Relaxed point defects in C2B9N9 (P-6m2)

Each is one defect in a periodic cell, named by the atoms that it adds and removes. Nearby atoms may have rearranged, and its site needn't be the most stable one. Unless it was free, the lattice is the bulk crystal's, which may come from another functional.

B in place of one N atom (B109C24N107, charge -1, atomic moments summing to 0.5 μB), loosely relaxed in r2SCAN+rVV10:
240
Lattice="7.487 4.3226 0 0 8.6452 0 0 0 32.6395" pbc="T T T"
B 0.017 1.428 3.198
N 0.016 2.869 3.201
N 2.51 2.87 3.203
B 1.264 3.59 3.199
B 3.76 3.589 3.2
N 1.263 5.032 3.204
N 3.759 5.03 3.204
N 6.254 5.031 3.201
B 0.016 5.75 3.2
B 2.513 5.751 3.2
B 5.008 5.751 3.199
N 0.015 7.192 3.203
N 2.51 7.192 3.204
N 5.007 7.193 3.204
B 1.264 7.913 3.199
B 3.76 7.912 3.2
B 6.256 7.912 3.199
N 1.263 9.354 3.201
N 3.759 9.353 3.204
N 6.253 9.354 3.204
B 2.513 10.074 3.199
B 5.007 10.074 3.2
N 5.007 11.515 3.204
B 6.256 12.235 3.199
B 1.221 0.735 6.46
N 2.47 1.456 6.457
B 2.47 2.897 6.46
B 4.965 2.896 6.462
N 1.223 3.617 6.456
N 3.719 3.617 6.458
N 6.214 3.616 6.457
B 1.222 5.058 6.462
B 3.717 5.058 6.463
B 6.213 5.058 6.461
N 2.471 5.778 6.459
N 4.966 5.778 6.459
N 7.462 5.778 6.453
B 2.469 7.22 6.463
B 4.965 7.219 6.463
B 7.461 7.219 6.461
N 1.222 7.939 6.457
N 3.718 7.939 6.46
N 6.214 7.939 6.459
B 3.716 9.381 6.463
B 6.213 9.38 6.463
N 4.966 10.1 6.46
N 7.462 10.1 6.458
B 7.46 11.541 6.461
B 0.149 1.372 9.681
N 0.148 2.817 9.656
N 2.64 2.814 9.73
B 1.395 3.536 9.72
N 1.395 4.978 9.746
N 3.89 4.975 9.745
N 6.383 4.974 9.661
B 5.14 5.696 9.719
N 0.146 7.139 9.73
N 5.14 7.137 9.724
B 1.397 7.859 9.725
B 6.389 7.857 9.717
N 1.399 9.297 9.665
N 6.386 9.299 9.745
B 2.644 10.017 9.725
N 5.136 11.46 9.747
B 6.386 12.18 9.722
B 3.889 3.533 9.752
B 0.148 5.698 9.751
B 2.645 5.696 9.76
N 2.643 7.137 9.751
B 3.893 7.856 9.754
N 3.891 9.297 9.751
B 5.14 10.018 9.76
B 7.353 5.825 12.41
B 1.216 0.726 12.789
B 7.356 7.367 12.84
B 6.019 5.057 12.854
N 2.411 1.489 13.071
B 2.358 2.936 13.114
N 6.085 3.64 13.117
N 1.128 3.7 13.107
N 4.823 5.812 13.128
B 4.876 7.262 13.136
N 1.15 7.955 13.07
N 6.107 8.03 13.117
B 7.359 11.597 13.117
B 4.851 2.933 13.226
N 3.603 3.652 13.217
B 1.124 5.122 13.222
B 3.597 5.094 13.232
B 2.382 7.252 13.207
N 3.63 7.975 13.208
B 3.635 9.417 13.207
B 6.107 9.45 13.228
N 7.362 10.161 13.214
N 2.369 5.823 13.283
N 4.862 10.149 13.283
N 1.255 0.725 16.397
B 0.008 1.444 16.379
B 2.503 1.445 16.391
N 0.006 2.885 16.394
N 2.501 2.886 16.403
N 4.998 2.887 16.408
B 1.254 3.605 16.389
B 3.751 3.606 16.397
B 6.248 3.608 16.388
N 1.254 5.047 16.408
N 3.75 5.048 16.406
N 6.245 5.048 16.394
B 0.008 5.767 16.395
B 2.503 5.768 16.397
B 5 5.768 16.384
N 0.006 7.208 16.401
N 2.501 7.209 16.407
N 4.998 7.209 16.394
B 1.255 7.93 16.389
B 3.751 7.929 16.393
B 6.248 7.928 16.384
N 3.75 9.37 16.407
N 6.245 9.37 16.405
B 4.998 10.091 16.397
B 1.202 0.744 19.646
B 2.45 2.905 19.647
B 4.946 2.905 19.648
B 1.203 5.067 19.648
B 3.698 5.067 19.648
B 6.194 5.066 19.646
B 2.451 7.228 19.648
B 4.946 7.228 19.647
B 7.442 7.228 19.646
B 3.698 9.389 19.648
B 6.194 9.389 19.648
B 7.442 11.55 19.647
N 2.452 1.464 19.653
N 1.204 3.625 19.653
N 3.7 3.625 19.654
N 6.195 3.625 19.653
N 2.452 5.786 19.654
N 4.948 5.786 19.653
N 7.443 5.787 19.652
N 1.204 7.948 19.653
N 3.7 7.948 19.654
N 6.195 7.948 19.653
N 4.948 10.109 19.655
N 7.443 10.109 19.654
B 0.06 1.431 22.889
N 0.059 2.872 22.891
N 2.553 2.873 22.892
B 1.307 3.593 22.89
B 3.803 3.593 22.89
N 1.307 5.035 22.892
N 3.802 5.034 22.892
N 6.297 5.034 22.891
B 0.06 5.754 22.89
B 2.556 5.755 22.89
B 5.051 5.755 22.89
N 0.059 7.195 22.892
N 2.554 7.196 22.892
N 5.05 7.196 22.892
B 1.307 7.916 22.89
B 3.803 7.915 22.89
B 6.3 7.916 22.89
N 1.307 9.357 22.891
N 3.802 9.356 22.892
N 6.297 9.357 22.892
B 2.556 10.077 22.89
B 5.051 10.077 22.89
N 5.05 11.519 22.892
B 6.299 12.238 22.89
B 1.209 0.75 26.135
N 2.458 1.47 26.133
B 2.457 2.911 26.135
B 4.952 2.911 26.135
N 1.21 3.631 26.133
N 3.706 3.631 26.133
N 6.202 3.631 26.133
B 1.209 5.072 26.135
B 3.705 5.072 26.136
B 6.2 5.072 26.135
N 2.458 5.792 26.133
N 4.954 5.792 26.134
N 7.449 5.792 26.133
B 2.457 7.234 26.135
B 4.952 7.234 26.136
B 7.448 7.234 26.135
N 1.21 7.954 26.133
N 3.706 7.953 26.133
N 6.202 7.953 26.133
B 3.705 9.395 26.135
B 6.2 9.395 26.135
N 4.954 10.115 26.133
N 7.45 10.115 26.133
B 7.448 11.556 26.135
B 0.026 1.433 29.376
N 0.025 2.874 29.372
N 2.52 2.875 29.371
B 1.274 3.595 29.376
B 3.769 3.595 29.375
N 1.273 5.036 29.371
N 3.768 5.036 29.371
N 6.263 5.036 29.372
B 0.026 5.756 29.375
B 2.522 5.756 29.375
B 5.017 5.756 29.376
N 0.024 7.197 29.371
N 2.52 7.198 29.371
N 5.016 7.198 29.371
B 1.273 7.917 29.376
B 3.769 7.917 29.375
B 6.266 7.917 29.376
N 1.273 9.359 29.371
N 3.768 9.358 29.371
N 6.264 9.359 29.371
B 2.522 10.079 29.376
B 5.017 10.079 29.375
N 5.016 11.52 29.371
B 6.265 12.24 29.376
C 1.226 2.125 32.59
C 1.216 3.572 32.59
C 3.716 3.574 32.59
C 2.47 4.284 32.59
C 4.969 4.286 32.59
C 2.468 5.731 32.59
C 4.96 5.733 32.59
C 7.46 5.736 32.59
C 1.225 6.447 32.59
C 3.717 6.449 32.59
C 6.213 6.445 32.59
C 1.215 7.894 32.59
C 3.715 7.897 32.59
C 6.212 7.892 32.59
C 2.469 8.606 32.59
C 4.969 8.607 32.59
C 7.461 8.611 32.59
C 2.468 10.053 32.59
C 4.959 10.055 32.59
C 7.459 10.058 32.59
C 3.717 10.772 32.59
C 6.212 10.767 32.59
C 6.212 12.214 32.59
C 7.46 12.934 32.59

B in place of one N atom (B109C24N107, charge +1, atomic moments summing to 0.7 μB), loosely relaxed in r2SCAN+rVV10:
240
Lattice="7.487 4.3226 0 0 8.6452 0 0 0 32.6395" pbc="T T T"
C 0.041 0.046 -0.002
C 0.033 1.488 -0.002
C 2.529 1.487 -0.002
C 1.289 2.207 -0.002
C 3.785 2.207 -0.002
C 1.283 3.648 -0.002
C 3.778 3.648 -0.002
C 6.272 3.649 -0.002
C 0.043 4.368 -0.002
C 2.538 4.368 -0.002
C 5.033 4.37 -0.002
C 0.034 5.81 -0.002
C 2.529 5.81 -0.002
C 5.025 5.811 -0.002
C 1.289 6.53 -0.002
C 3.785 6.53 -0.002
C 6.281 6.531 -0.002
C 1.281 7.971 -0.002
C 3.777 7.972 -0.002
C 6.273 7.973 -0.002
C 2.536 8.691 -0.002
C 5.032 8.691 -0.002
C 5.025 10.133 -0.002
C 6.281 10.853 -0.002
B 0.117 1.489 3.253
N 0.115 2.93 3.258
N 2.611 2.93 3.256
B 1.365 3.65 3.251
B 3.86 3.65 3.251
N 1.363 5.091 3.256
N 3.859 5.091 3.257
N 6.354 5.091 3.259
B 0.117 5.811 3.251
B 2.612 5.811 3.251
B 5.108 5.812 3.252
N 0.115 7.253 3.257
N 2.611 7.253 3.256
N 5.107 7.253 3.257
B 1.364 7.973 3.251
B 3.86 7.973 3.251
B 6.356 7.973 3.252
N 1.363 9.414 3.257
N 3.859 9.414 3.255
N 6.354 9.414 3.256
B 2.612 10.134 3.251
B 5.108 10.134 3.251
N 5.107 11.575 3.257
B 6.356 12.295 3.252
B 1.428 0.872 6.514
N 0.18 1.592 6.538
N 2.677 1.593 6.513
B 0.179 3.034 6.515
B 2.675 3.034 6.502
B 5.17 3.034 6.504
N 1.429 3.754 6.515
N 3.925 3.754 6.512
N 6.42 3.754 6.524
B 1.427 5.195 6.501
B 3.922 5.195 6.504
B 6.418 5.195 6.515
N 0.181 5.916 6.512
N 2.677 5.916 6.509
N 5.172 5.915 6.524
B 0.18 7.356 6.508
B 2.675 7.357 6.503
B 5.171 7.357 6.509
N 1.429 8.076 6.52
N 3.925 8.077 6.512
N 6.42 8.077 6.521
B 3.923 9.518 6.5
B 6.419 9.518 6.503
N 5.173 10.238 6.509
N 1.655 0.96 9.708
B 2.907 1.682 9.691
N 0.405 3.12 9.724
N 2.906 3.125 9.724
B 1.658 3.844 9.7
N 1.655 5.283 9.701
B 0.407 6 9.719
B 2.902 6.005 9.742
N 2.899 7.445 9.722
B 1.656 8.163 9.727
B 4.148 8.166 9.721
B 6.646 8.166 9.742
N 4.151 9.606 9.695
N 6.644 9.603 9.726
B 5.4 10.325 9.737
N 5.404 3.128 9.826
B 4.151 3.842 9.801
N 4.157 5.286 9.839
N 0.401 7.447 9.777
N 5.398 7.438 9.794
B 0.443 1.699 9.868
B 6.654 12.461 9.942
B 5.38 6.021 9.956
N 6.67 5.294 10.262
B 7.045 5.459 11.944
B 0.904 9.011 12.588
B 7.029 7.011 12.652
N 0.818 3.322 12.942
B 5.745 4.735 12.858
N 2.093 9.791 12.909
B 2.069 2.59 12.985
N 0.862 7.624 12.976
N 5.818 7.678 13.008
N 3.317 3.315 13.135
B 0.828 4.758 13.127
N 4.567 5.484 13.106
B 4.577 6.937 13.098
B 3.329 9.088 13.124
N 7.076 9.816 13.143
B 7.087 11.25 13.072
N 5.828 11.974 13.088
B 3.314 4.755 13.184
N 2.079 5.471 13.205
B 2.093 6.911 13.155
N 3.338 7.644 13.158
B 5.819 9.108 13.157
N 4.574 9.818 13.202
B 4.567 11.25 13.174
N 6.056 4.903 16.331
N 4.807 7.064 16.34
N 1.064 9.226 16.349
N 7.303 11.387 16.343
N 2.311 2.741 16.362
B 1.065 3.461 16.37
B 3.56 3.461 16.367
N 1.063 4.903 16.365
N 3.559 4.902 16.352
B 2.313 5.623 16.369
B 4.809 5.623 16.35
B 7.305 5.623 16.351
N 2.311 7.064 16.355
N 7.303 7.064 16.352
B 1.065 7.785 16.358
B 3.56 7.784 16.363
B 6.058 7.784 16.358
N 3.559 9.225 16.36
N 6.055 9.225 16.356
B 2.313 9.945 16.367
B 4.808 9.945 16.367
B 7.304 9.945 16.366
N 4.807 11.387 16.35
B 6.057 12.107 16.35
B 1.112 0.676 19.616
N 2.361 1.396 19.612
B 2.36 2.838 19.617
B 4.855 2.838 19.617
N 1.113 3.558 19.612
N 3.609 3.558 19.612
N 6.105 3.558 19.61
B 1.112 4.999 19.618
B 3.608 4.999 19.617
B 6.103 4.999 19.615
N 2.361 5.719 19.613
N 4.857 5.719 19.61
N 7.352 5.719 19.61
B 2.36 7.16 19.617
B 4.856 7.16 19.617
B 7.351 7.16 19.616
N 1.113 7.88 19.611
N 3.609 7.88 19.613
N 6.105 7.88 19.611
B 3.608 9.322 19.618
B 6.103 9.322 19.617
N 4.857 10.042 19.613
N 7.352 10.042 19.612
B 7.351 11.483 19.616
B 0.009 1.435 22.864
N 0.008 2.876 22.863
N 2.503 2.876 22.863
B 1.257 3.596 22.864
B 3.753 3.596 22.864
N 1.256 5.038 22.863
N 3.751 5.037 22.863
N 6.247 5.038 22.863
B 0.009 5.758 22.864
B 2.505 5.758 22.864
B 5 5.758 22.864
N 0.008 7.199 22.863
N 2.503 7.199 22.863
N 4.999 7.199 22.863
B 1.257 7.919 22.864
B 3.753 7.919 22.864
B 6.248 7.919 22.864
N 1.256 9.36 22.863
N 3.751 9.36 22.863
N 6.247 9.36 22.863
B 2.505 10.08 22.864
B 5 10.08 22.864
N 4.999 11.522 22.863
B 6.248 12.242 22.864
B 1.181 0.687 26.119
N 2.43 1.407 26.121
B 2.428 2.848 26.119
B 4.924 2.848 26.12
N 1.182 3.569 26.121
N 3.678 3.569 26.121
N 6.173 3.568 26.121
B 1.181 5.01 26.12
B 3.676 5.01 26.12
B 6.172 5.01 26.119
N 2.43 5.73 26.121
N 4.925 5.73 26.121
N 7.421 5.73 26.121
B 2.428 7.171 26.12
B 4.924 7.171 26.119
B 7.42 7.171 26.119
N 1.182 7.891 26.121
N 3.678 7.891 26.121
N 6.173 7.891 26.121
B 3.676 9.332 26.12
B 6.172 9.332 26.119
N 4.925 10.052 26.121
N 7.421 10.052 26.121
B 7.42 11.494 26.119
B 0.045 1.46 29.378
N 0.044 2.901 29.382
N 2.539 2.901 29.382
B 1.293 3.622 29.378
B 3.789 3.622 29.378
N 1.291 5.063 29.382
N 3.787 5.063 29.382
N 6.283 5.063 29.382
B 0.045 5.783 29.378
B 2.541 5.783 29.378
B 5.036 5.783 29.378
N 0.044 7.224 29.382
N 2.539 7.224 29.382
N 5.035 7.224 29.382
B 1.293 7.944 29.378
B 3.789 7.944 29.378
B 6.284 7.944 29.378
N 1.291 9.385 29.382
N 3.787 9.385 29.382
N 6.283 9.385 29.382
B 2.541 10.106 29.378
B 5.036 10.106 29.378
N 5.035 11.547 29.382
B 6.284 12.267 29.378

C in place of one N atom (B108C25N107, charge +1), loosely relaxed in r2SCAN+rVV10:
240
Lattice="7.487 4.3226 0 0 8.6452 0 0 0 32.6395" pbc="T T T"
C 2.483 1.445 0.003
C 1.244 2.165 0.003
C 3.738 2.165 0.003
C 1.234 3.607 0.003
C 3.731 3.607 0.004
C 6.227 3.606 0.004
C 2.49 4.325 0.003
C 4.987 4.326 0.003
C 7.482 4.327 0.003
C 2.483 5.767 0.003
C 4.978 5.768 0.004
C 7.474 5.769 0.004
C 1.244 6.487 0.003
C 3.738 6.488 0.003
C 6.234 6.487 0.003
C 1.234 7.929 0.004
C 3.731 7.93 0.004
C 6.227 7.929 0.003
C 2.491 8.648 0.003
C 4.987 8.649 0.003
C 7.482 8.649 0.003
C 4.978 10.091 0.004
C 7.474 10.091 0.003
C 6.234 10.809 0.003
B 0.028 1.434 3.27
N 0.027 2.875 3.268
N 2.523 2.875 3.267
B 1.276 3.595 3.27
B 3.772 3.595 3.27
N 1.275 5.036 3.267
N 3.77 5.037 3.267
N 6.266 5.036 3.268
B 0.029 5.757 3.27
B 2.524 5.756 3.27
B 5.02 5.756 3.27
N 0.027 7.198 3.267
N 2.523 7.198 3.267
N 5.018 7.198 3.268
B 1.276 7.918 3.27
B 3.772 7.918 3.27
B 6.267 7.918 3.27
N 1.274 9.359 3.268
N 3.77 9.359 3.267
N 6.266 9.359 3.267
B 2.524 10.079 3.27
B 5.02 10.079 3.27
N 5.018 11.52 3.267
B 6.267 12.24 3.27
B 1.204 0.736 6.536
N 2.453 1.456 6.537
B 2.451 2.897 6.534
B 4.946 2.897 6.533
N 1.204 3.617 6.537
N 3.7 3.617 6.536
N 6.196 3.617 6.537
B 1.203 5.059 6.533
B 3.698 5.059 6.533
B 6.194 5.058 6.536
N 2.452 5.779 6.536
N 4.948 5.779 6.537
N 7.444 5.778 6.542
B 2.451 7.22 6.534
B 4.946 7.22 6.534
B 7.442 7.22 6.536
N 1.204 7.94 6.537
N 3.7 7.94 6.536
N 6.196 7.94 6.537
B 3.699 9.381 6.533
B 6.194 9.381 6.534
N 4.948 10.101 6.535
N 7.443 10.101 6.536
B 7.442 11.543 6.534
B 0.036 1.428 9.809
N 0.035 2.869 9.813
N 2.53 2.868 9.806
B 1.285 3.589 9.802
B 3.779 3.589 9.797
N 1.282 5.03 9.803
N 3.778 5.03 9.801
N 6.274 5.03 9.813
B 2.532 5.75 9.798
B 5.027 5.749 9.804
B 0.036 5.751 9.798
N 0.035 7.192 9.808
N 2.531 7.191 9.806
N 5.027 7.191 9.813
B 1.285 7.91 9.805
B 3.779 7.912 9.803
B 6.276 7.913 9.805
N 1.283 9.352 9.815
N 3.779 9.352 9.806
N 6.275 9.353 9.802
B 2.533 10.072 9.804
B 5.028 10.072 9.799
N 5.025 11.514 9.802
B 6.275 12.233 9.802
N 2.489 1.446 13.052
B 2.46 2.89 13.055
B 4.942 2.879 13.057
N 1.223 3.64 13.055
N 3.701 3.609 13.055
N 6.185 3.594 13.055
B 6.144 5.021 13.056
B 1.217 5.073 13.057
B 3.691 5.051 13.057
N 2.461 5.773 13.056
N 4.929 5.768 13.056
C 7.452 5.777 13.053
B 2.474 7.201 13.056
B 4.956 7.216 13.057
B 7.451 7.287 13.056
N 1.233 7.913 13.052
N 3.716 7.932 13.054
N 6.195 7.965 13.057
B 1.273 9.341 13.052
B 3.726 9.371 13.055
B 6.198 9.396 13.057
N 4.956 10.097 13.055
N 7.452 10.107 13.056
B 7.452 11.541 13.055
B 0.029 1.433 16.299
N 0.028 2.874 16.293
N 2.524 2.873 16.302
B 1.278 3.594 16.308
B 3.773 3.594 16.313
N 1.276 5.035 16.305
N 3.771 5.034 16.306
N 6.267 5.035 16.292
B 0.029 5.755 16.312
B 2.526 5.754 16.312
B 5.02 5.753 16.304
N 0.028 7.197 16.299
N 2.525 7.196 16.301
N 5.02 7.196 16.292
B 1.279 7.915 16.304
B 3.773 7.917 16.305
B 6.269 7.918 16.304
N 1.277 9.357 16.29
N 3.772 9.357 16.301
N 6.268 9.358 16.305
B 2.527 10.078 16.305
B 5.022 10.077 16.312
N 5.019 11.519 16.305
B 6.268 12.238 16.307
B 1.209 0.731 19.573
N 2.458 1.451 19.57
B 2.456 2.892 19.576
B 4.952 2.892 19.577
N 1.21 3.613 19.571
N 3.705 3.612 19.573
N 6.201 3.613 19.571
B 1.208 5.054 19.577
B 3.704 5.054 19.576
B 6.199 5.054 19.573
N 2.457 5.774 19.573
N 4.953 5.774 19.57
N 7.449 5.774 19.564
B 2.456 7.215 19.576
B 4.952 7.215 19.575
B 7.447 7.216 19.573
N 1.209 7.935 19.57
N 3.705 7.935 19.572
N 6.201 7.935 19.57
B 3.704 9.376 19.576
B 6.199 9.377 19.576
N 4.953 10.097 19.573
N 7.449 10.097 19.572
B 7.447 11.538 19.575
B 0.044 1.43 22.843
N 0.042 2.872 22.843
N 2.538 2.871 22.844
B 1.292 3.591 22.843
B 3.787 3.592 22.843
N 1.29 5.032 22.844
N 3.786 5.033 22.844
N 6.281 5.033 22.843
B 0.043 5.753 22.843
B 2.539 5.752 22.843
B 5.035 5.753 22.843
N 0.042 7.194 22.844
N 2.538 7.194 22.844
N 5.033 7.194 22.843
B 1.291 7.914 22.843
B 3.787 7.914 22.843
B 6.282 7.914 22.843
N 1.29 9.355 22.843
N 3.786 9.355 22.844
N 6.281 9.355 22.844
B 2.539 10.075 22.843
B 5.035 10.075 22.843
N 5.033 11.516 22.844
B 6.282 12.236 22.843
B 1.201 0.725 26.114
N 2.451 1.446 26.115
B 2.449 2.887 26.114
B 4.945 2.887 26.114
N 1.203 3.607 26.115
N 3.698 3.607 26.116
N 6.194 3.607 26.115
B 1.201 5.048 26.114
B 3.697 5.048 26.114
B 6.193 5.048 26.114
N 2.45 5.768 26.116
N 4.946 5.768 26.115
N 7.442 5.768 26.115
B 2.449 7.209 26.114
B 4.945 7.209 26.114
B 7.44 7.209 26.114
N 1.203 7.929 26.115
N 3.698 7.929 26.115
N 6.194 7.93 26.115
B 3.697 9.371 26.114
B 6.192 9.371 26.114
N 4.946 10.091 26.115
N 7.442 10.091 26.115
B 7.44 11.532 26.114
B 0.031 1.436 29.379
N 0.029 2.877 29.383
N 2.525 2.877 29.383
B 1.279 3.597 29.379
B 3.774 3.597 29.379
N 1.277 5.038 29.383
N 3.773 5.038 29.383
N 6.269 5.038 29.383
B 0.031 5.759 29.379
B 2.526 5.758 29.379
B 5.022 5.758 29.379
N 0.029 7.2 29.383
N 2.525 7.199 29.383
N 5.02 7.199 29.383
B 1.279 7.92 29.379
B 3.774 7.92 29.379
B 6.27 7.92 29.379
N 1.277 9.361 29.383
N 3.773 9.361 29.383
N 6.268 9.361 29.383
B 2.526 10.081 29.379
B 5.022 10.081 29.379
N 5.021 11.522 29.383
B 6.27 12.242 29.379

N in place of one B atom (B107C24N109, charge +1, atomic moments summing to 0.7 μB), loosely relaxed in r2SCAN+rVV10:
240
Lattice="7.487 4.3226 0 0 8.6452 0 0 0 32.6395" pbc="T T T"
N 1.289 0.759 3.247
B 0.043 1.479 3.244
B 2.538 1.479 3.244
N 0.041 2.92 3.247
N 2.537 2.92 3.247
N 5.032 2.92 3.247
B 1.29 3.64 3.244
B 3.786 3.64 3.244
B 6.282 3.64 3.244
N 1.289 5.081 3.247
N 3.784 5.082 3.247
N 6.28 5.081 3.247
B 0.043 5.802 3.244
B 2.538 5.801 3.244
B 5.034 5.801 3.244
N 0.041 7.243 3.247
N 2.537 7.243 3.247
N 5.032 7.242 3.247
B 1.291 7.963 3.244
B 3.786 7.963 3.244
B 6.281 7.963 3.244
N 3.785 9.405 3.247
N 6.281 9.404 3.247
B 5.035 10.124 3.244
B 2.43 2.828 6.516
N 1.183 3.548 6.525
N 3.679 3.549 6.525
B 1.181 4.99 6.516
B 3.677 4.99 6.516
B 6.173 4.99 6.516
N 2.431 5.71 6.525
N 4.927 5.71 6.525
N 7.422 5.71 6.525
B 2.43 7.151 6.516
B 4.925 7.151 6.516
B 7.421 7.151 6.516
N 1.183 7.871 6.525
N 3.679 7.871 6.525
N 6.174 7.871 6.525
B 1.182 9.312 6.516
B 3.678 9.312 6.516
B 6.173 9.312 6.516
N 2.431 10.032 6.526
N 4.927 10.033 6.525
N 7.422 10.033 6.525
B 4.925 11.474 6.516
B 7.421 11.474 6.516
N 6.174 12.194 6.525
B 0.035 1.418 9.79
N 0.034 2.86 9.804
N 2.53 2.859 9.803
B 1.283 3.579 9.79
B 3.779 3.58 9.79
N 1.281 5.021 9.803
N 3.777 5.021 9.803
N 6.273 5.021 9.804
B 0.035 5.741 9.79
B 2.53 5.74 9.79
B 5.027 5.741 9.79
N 0.034 7.183 9.803
N 2.53 7.182 9.803
N 5.025 7.182 9.803
B 1.283 7.902 9.79
B 3.779 7.902 9.79
B 6.274 7.902 9.79
N 1.281 9.343 9.804
N 3.777 9.344 9.803
N 6.273 9.343 9.803
B 2.53 10.063 9.79
B 5.027 10.063 9.79
N 5.024 11.505 9.803
B 6.274 12.224 9.79
B 1.199 0.738 13.061
N 2.448 1.458 13.081
B 2.446 2.9 13.062
B 4.942 2.9 13.062
N 1.199 3.619 13.079
N 3.695 3.619 13.077
N 6.191 3.62 13.079
B 1.198 5.061 13.062
B 3.693 5.06 13.062
B 6.189 5.061 13.06
N 2.447 5.781 13.079
N 4.943 5.781 13.079
N 7.439 5.78 13.078
B 2.446 7.222 13.063
B 4.942 7.222 13.061
B 7.437 7.222 13.06
N 1.199 7.942 13.081
N 3.695 7.942 13.078
N 6.191 7.942 13.079
B 3.694 9.383 13.063
B 6.189 9.384 13.062
N 4.943 10.104 13.078
N 7.438 10.103 13.078
B 7.437 11.544 13.062
N 1.22 0.743 16.344
N 0.016 1.439 16.305
B 2.505 1.461 16.343
N 0.015 2.827 16.343
N 2.519 2.884 16.339
B 1.278 3.582 16.342
B 3.772 3.605 16.343
N 1.257 5.021 16.343
N 3.778 5.045 16.343
N 6.3 5.067 16.344
B 0.016 5.746 16.342
B 2.511 5.759 16.345
B 5.014 5.781 16.342
N 0.015 7.192 16.339
N 2.496 7.214 16.344
N 5 7.206 16.338
B 1.241 7.916 16.343
B 3.747 7.927 16.343
B 6.24 7.906 16.342
N 6.257 9.344 16.343
N 3.739 9.367 16.343
B 5.005 10.084 16.344
N 5.022 11.539 16.343
B 6.278 12.241 16.343
B 1.22 0.734 19.594
N 2.469 1.454 19.576
B 2.467 2.895 19.596
B 4.963 2.895 19.596
N 1.221 3.615 19.577
N 3.716 3.615 19.58
N 6.212 3.615 19.577
B 1.219 5.057 19.596
B 3.714 5.056 19.596
B 6.211 5.057 19.595
N 2.468 5.777 19.579
N 4.964 5.776 19.577
N 7.46 5.777 19.574
B 2.468 7.218 19.595
B 4.963 7.218 19.596
B 7.458 7.218 19.595
N 1.221 7.938 19.575
N 3.717 7.938 19.578
N 6.212 7.938 19.577
B 3.716 9.379 19.595
B 6.211 9.38 19.596
N 4.964 10.099 19.579
N 7.46 10.099 19.58
B 7.458 11.54 19.596
B 0.042 1.42 22.846
N 0.04 2.861 22.833
N 2.536 2.861 22.834
B 1.29 3.58 22.847
B 3.786 3.581 22.847
N 1.288 5.022 22.834
N 3.784 5.022 22.834
N 6.28 5.022 22.833
B 0.042 5.742 22.847
B 2.537 5.742 22.847
B 5.034 5.742 22.847
N 0.04 7.184 22.834
N 2.536 7.183 22.834
N 5.031 7.183 22.834
B 1.29 7.903 22.847
B 3.785 7.904 22.847
B 6.281 7.903 22.847
N 1.288 9.344 22.833
N 3.784 9.345 22.834
N 6.28 9.344 22.834
B 2.537 10.064 22.847
B 5.034 10.064 22.847
N 5.032 11.506 22.834
B 6.281 12.226 22.847
B 2.437 2.84 26.109
N 1.19 3.559 26.099
N 3.686 3.56 26.099
B 1.188 5.001 26.109
B 3.684 5.001 26.109
B 6.18 5.001 26.109
N 2.437 5.721 26.099
N 4.934 5.721 26.099
N 7.429 5.721 26.099
B 2.436 7.162 26.109
B 4.932 7.162 26.109
B 7.428 7.162 26.109
N 1.19 7.882 26.099
N 3.686 7.882 26.099
N 6.181 7.882 26.099
B 1.189 9.323 26.109
B 3.684 9.324 26.109
B 6.18 9.324 26.109
N 2.438 10.044 26.099
N 4.933 10.044 26.099
N 7.429 10.044 26.099
B 4.932 11.485 26.109
B 7.428 11.485 26.109
N 6.181 12.205 26.099
N 1.29 0.754 29.367
B 0.044 1.474 29.369
B 2.539 1.474 29.369
N 0.042 2.916 29.367
N 2.538 2.915 29.367
N 5.033 2.915 29.367
B 1.291 3.635 29.369
B 3.787 3.635 29.369
B 6.283 3.635 29.369
N 1.29 5.076 29.367
N 3.786 5.077 29.367
N 6.281 5.077 29.367
B 0.044 5.797 29.369
B 2.539 5.797 29.369
B 5.035 5.797 29.369
N 0.043 7.238 29.367
N 2.538 7.238 29.367
N 5.033 7.238 29.367
B 1.292 7.958 29.369
B 3.787 7.958 29.369
B 6.282 7.958 29.369
N 3.786 9.4 29.367
N 6.282 9.399 29.367
B 5.035 10.12 29.369
C 0.033 0.02 32.62
C 0.015 1.462 32.62
C 2.516 1.469 32.62
C 1.272 2.181 32.62
C 3.774 2.185 32.62
C 1.266 3.623 32.62
C 3.76 3.627 32.62
C 6.259 3.632 32.62
C 0.027 4.345 32.62
C 2.52 4.346 32.62
C 5.016 4.346 32.62
C 0.022 5.787 32.62
C 2.516 5.787 32.62
C 5.01 5.788 32.62
C 1.277 6.508 32.62
C 3.771 6.508 32.62
C 6.266 6.509 32.62
C 1.275 7.95 32.62
C 3.767 7.95 32.62
C 6.257 7.951 32.62
C 2.529 8.672 32.62
C 5.02 8.675 32.62
C 5.017 10.117 32.62
C 6.273 10.835 32.62
